Relaxed crystal structures

Li4FeCl6F (F-43m), relaxed in r2SCAN+U:
{"group": "F-43m", "cell": {"a": 10.113}, "sites": [["Li", "16e", 0.357, 0.357, 0.357], ["Fe", "4a", 0, 0, 0], ["Cl", "24f", 0.2373, 0, 0], ["F", "4c", 0.25, 0.25, 0.25]]}

FeOCl (Pmn21), relaxed in r2SCAN+U:
{"group": "Pmn2_1", "cell": {"a": 3.123, "b": 7.616, "c": 4.877}, "sites": [["Fe", "2a", 0, 0.1178, 0], ["O", "2a", 0, 0.9605, 0.7079], ["Cl", "2a", 0, 0.6674, 0.3434]]}

Fe(OH)Cl (Cc), relaxed in r2SCAN+U:
{"group": "Cc", "cell": {"a": 3.412, "b": 5.956, "c": 10.469, "beta": 89.67}, "sites": [["Fe", "4a", 0, 0.3346, 0], ["O", "4a", 0.0166, 1.0018, 0.0792], ["H", "4a", 0.0254, 1.0023, 0.1716], ["Cl", "4a", 0.9946, 0.6675, 0.849]]}

LiMnFeCl6 (C2), relaxed in r2SCAN+U:
{"group": "I2", "cell": {"a": 10.621, "b": 6.199, "c": 11.303, "beta": 89.42}, "sites": [["Mn", "4c", 0.825, 0.5, 0.1232], ["Fe", "4c", 0.8402, 0.4655, 0.621], ["Li", "4c", 0.0066, -0.0183, 0.1452], ["Cl", "2a", 0, 0.6606, 0], ["Cl", "2b", 0, 0.6404, 0.5], ["Cl", "4c", 0.1734, 0.143, 0.0076], ["Cl", "4c", 0.1614, 0.162, 0.4935], ["Cl", "4c", 0.8355, 0.8236, 0.2525], ["Cl", "4c", 0.1775, 0.8137, 0.2519], ["Cl", "4c", 0.0019, 0.3338, 0.2509]]}

FeOCl (I41md), relaxed in r2SCAN+U:
{"group": "I4_1md", "cell": {"a": 6.641, "c": 8.751}, "sites": [["Fe", "8b", 0, 0.217, 0], ["O", "8b", 0, 0.3052, 0.2079], ["Cl", "8b", 0, 0.2498, 0.7108]]}

LiFe2Cl5 (I41/amd), relaxed in r2SCAN+U:
{"group": "I4_1/amd", "origin": 2, "cell": {"a": 6.765, "c": 17.234}, "sites": [["Fe", "8c", 0, 0, 0], ["Li", "4b", 0, 0.25, 0.375], ["Cl", "4a", 0, 0.75, 0.125], ["Cl", "16h", 0, 0.5106, 0.2906]]}

BeFe2SCl4 (I41/amd), relaxed in r2SCAN+U:
{"group": "I4_1/amd", "origin": 2, "cell": {"a": 6.815, "c": 15.108}, "sites": [["Fe", "8c", 0, 0, 0], ["Be", "4b", 0, 0.25, 0.375], ["S", "4a", 0, 0.75, 0.125], ["Cl", "16h", 0, 0.5011, 0.3061]]}

LiMnFeCl6 (Pnn2), relaxed in r2SCAN+U:
{"group": "Pnn2", "cell": {"a": 5.768, "b": 6.042, "c": 10.959}, "sites": [["Li", "2a", 0, 0, 0], ["Mn", "2a", 0, 0, 0.3293], ["Fe", "2a", 0, 0, 0.6682], ["Cl", "4c", 0.2395, 0.1803, 0.1675], ["Cl", "4c", 0.2204, 0.1644, 0.5065], ["Cl", "4c", 0.2243, 0.1665, 0.8256]]}

LiNiFeCl6 (Pnn2), relaxed in r2SCAN+U:
{"group": "Pnn2", "cell": {"a": 5.666, "b": 5.944, "c": 10.709}, "sites": [["Li", "2a", 0, 0, 0], ["Ni", "2a", 0, 0, 0.3309], ["Fe", "2a", 0, 0, 0.6681], ["Cl", "4c", 0.2332, 0.1748, 0.1706], ["Cl", "4c", 0.2181, 0.1621, 0.4994], ["Cl", "4c", 0.231, 0.1722, 0.8261]]}
